Relaxed structures: Pbam Ti9Se2(010) on Pm-3m LaSn3(100)

2 cells of Ti9Se2(010) on 2 of LaSn3(100), with [001] along [011]; the film is strained by −0.5% and −2.5% in the plane and +1.6% along its normal. The learned potential PET-MAD placed the film on the substrate, for up to three pairs of terminations. DFT then relaxed up to 6 Å on each side of the interface, with the rest of the substrate held and the rest of the film rigid, and the same atoms of each slab alone.

The interface (6 La, 8 Se, 18 Sn and 36 Ti atoms), relaxed in r2SCAN+rVV10:
68
Lattice="4.7812 4.7812 0 -4.7812 4.7812 0 0 0 43.2" pbc="T T F"
Sn 2.377 2.389 7.583
La -0.011 4.783 7.585
La 4.77 4.783 7.585
Sn 2.377 7.17 7.583
Sn 0.001 2.393 9.842
Sn -2.39 4.785 9.84
Sn 2.391 4.785 9.84
Sn 0.001 7.175 9.842
La 0 0 12.179
Sn -2.391 2.391 12.179
Sn 2.391 2.391 12.179
La 0 4.781 12.179
Sn 0 2.391 14.57
Sn -2.391 4.781 14.57
Sn 2.391 4.781 14.57
Sn 0 7.172 14.57
Sn -2.542 2.548 16.831
La 0.156 4.63 16.913
Sn -2.259 7.046 16.916
La -0.215 0.222 17.082
Sn -2.448 4.708 19.067
Sn 0.084 7.237 19.064
Sn -0.276 2.677 19.815
Sn 2.122 5.076 19.814
Ti -1.743 4.175 21.805
Ti 0.643 6.565 21.802
Se -1.935 6.753 21.842
Se -4.325 4.362 21.905
Ti -1.413 1.446 22.418
Ti 0.986 3.835 22.44
Ti -3.551 5.989 23.708
Ti -1.171 8.369 23.708
Ti -3.12 3.156 24.045
Ti -0.728 5.551 24.032
Ti -0.569 2.991 24.634
Ti 1.828 5.386 24.638
Ti -0.537 0.574 25.763
Ti 1.848 2.967 25.763
Ti -2.521 4.954 26.049
Ti -0.134 7.342 26.05
Ti -2.306 2.351 27.007
Ti 0.084 4.741 27.007
Se -4.144 4.186 27.892
Se -1.754 6.576 27.892
Ti 0.409 2.011 28.098
Ti 2.8 4.401 28.098
Ti -1.98 4.397 29.339
Ti 0.41 6.787 29.339
Se -1.754 1.795 29.547
Se 0.636 4.185 29.547
Ti -4.697 4.748 30.428
Ti -2.307 7.139 30.428
Ti -0.159 2.592 31.385
Ti 2.232 4.982 31.385
Ti -2.922 2.958 31.68
Ti -0.532 5.349 31.68
Ti -3.07 5.5 32.658
Ti -0.679 7.891 32.658
Ti -0.845 0.89 33.498
Ti 1.545 3.28 33.498
Ti -1.225 3.66 33.783
Ti 1.166 6.05 33.783
Ti -3.87 3.909 34.792
Ti -1.479 6.299 34.792
Ti 0.582 1.849 35.57
Ti 2.973 4.24 35.57
Se -2.022 2.066 35.661
Se 0.369 4.457 35.661

The strained slab of Pbam Ti9Se2(010) alone (8 Se and 36 Ti atoms), relaxed in r2SCAN+rVV10:
44
Lattice="4.7812 4.7812 0 -4.7812 4.7812 0 0 0 28" pbc="T T F"
Se -4.313 4.361 6.988
Se -1.922 6.752 6.987
Ti -1.713 4.152 7.183
Ti 0.685 6.535 7.195
Ti -1.376 1.456 7.926
Ti 0.984 3.815 7.925
Ti -3.537 5.976 8.906
Ti -1.145 8.365 8.9
Ti -3.128 3.175 9.247
Ti -0.735 5.568 9.247
Ti 1.829 5.391 10.037
Ti -0.574 3.014 10.079
Ti -0.458 0.499 11
Ti 1.94 2.896 11.001
Ti -2.469 4.909 11.313
Ti -0.076 7.298 11.314
Ti -2.245 2.299 12.291
Ti 0.146 4.69 12.291
Se -4.083 4.134 13.176
Se -1.692 6.524 13.176
Ti 0.471 1.959 13.382
Ti 2.861 4.35 13.382
Ti -1.919 4.345 14.623
Ti 0.472 6.736 14.623
Se -1.693 1.743 14.832
Se 0.698 4.134 14.832
Ti -4.636 4.697 15.712
Ti -2.245 7.087 15.712
Ti -0.097 2.54 16.669
Ti 2.293 4.931 16.669
Ti -2.861 2.907 16.964
Ti -0.47 5.297 16.964
Ti -3.009 5.449 17.942
Ti -0.618 7.839 17.942
Ti -0.784 0.838 18.782
Ti 1.607 3.229 18.782
Ti -1.163 3.608 19.067
Ti 1.228 5.999 19.067
Ti -3.808 3.857 20.076
Ti -1.418 6.248 20.076
Ti 0.644 1.798 20.854
Se -1.96 2.014 20.945
Ti 3.034 4.189 20.854
Se 0.43 4.405 20.945

The interface (6 La, 8 Se, 18 Sn and 36 Ti atoms), relaxed in r2SCAN+rVV10:
68
Lattice="4.7812 4.7812 0 -4.7812 4.7812 0 0 0 43.2" pbc="T T F"
Sn -0.007 2.398 7.309
Sn -2.386 4.755 7.303
Sn 2.395 4.755 7.303
Sn -0.007 7.18 7.309
Sn -2.389 2.389 9.426
Sn -2.389 7.17 9.426
La -0.003 4.781 9.925
La 4.778 4.781 9.925
Sn 0 2.391 12.174
Sn -2.391 4.781 12.174
Sn 2.391 4.781 12.174
Sn 0 7.172 12.174
La 0 0 14.564
Sn -2.391 2.391 14.564
Sn 2.391 2.391 14.564
La 0 4.781 14.564
Sn -0.032 2.465 16.889
Sn 2.316 4.806 16.888
Sn -2.317 4.764 17.025
Sn 0.015 7.098 17.024
La -0.122 0.122 19.082
La 0.185 4.599 19.436
Sn -2.152 6.933 19.404
Sn -2.608 2.61 19.933
Ti -2.468 4.971 21.921
Ti -0.19 7.249 21.921
Se -0.315 0.315 22.055
Se 1.958 2.824 22.178
Ti -2.191 2.191 22.702
Ti 0.148 4.633 22.977
Ti 0.399 1.911 23.983
Ti 2.871 4.383 23.983
Ti -3.92 3.922 24.162
Ti -1.567 6.348 24.265
Ti -1.423 3.729 25.024
Ti 1.049 6.206 25.025
Ti 1.093 3.688 26.002
Ti 3.507 6.053 26.093
Ti -3.282 5.665 26.322
Ti -0.882 8.065 26.322
Ti -3.056 3.062 27.3
Ti -0.666 5.453 27.3
Se -0.113 0.116 28.185
Se 2.277 2.507 28.185
Ti -0.341 2.723 28.392
Ti 2.05 5.113 28.392
Ti -2.73 5.109 29.633
Ti -0.339 7.499 29.633
Se -2.504 2.506 29.841
Se -0.114 4.897 29.841
Ti -0.666 0.679 30.722
Ti 1.724 3.069 30.722
Ti -0.909 3.303 31.679
Ti 1.482 5.694 31.679
Ti -1.282 6.061 31.974
Ti 1.109 8.451 31.974
Ti 0.961 1.431 32.951
Ti 3.352 3.821 32.951
Ti -1.595 1.601 33.791
Ti 0.795 3.992 33.791
Ti -1.974 4.371 34.077
Ti 0.416 6.762 34.077
Ti -4.62 4.62 35.085
Ti -2.229 7.011 35.085
Ti -0.168 2.561 35.863
Ti 2.223 4.952 35.863
Se -2.772 2.778 35.955
Se -0.381 5.168 35.955
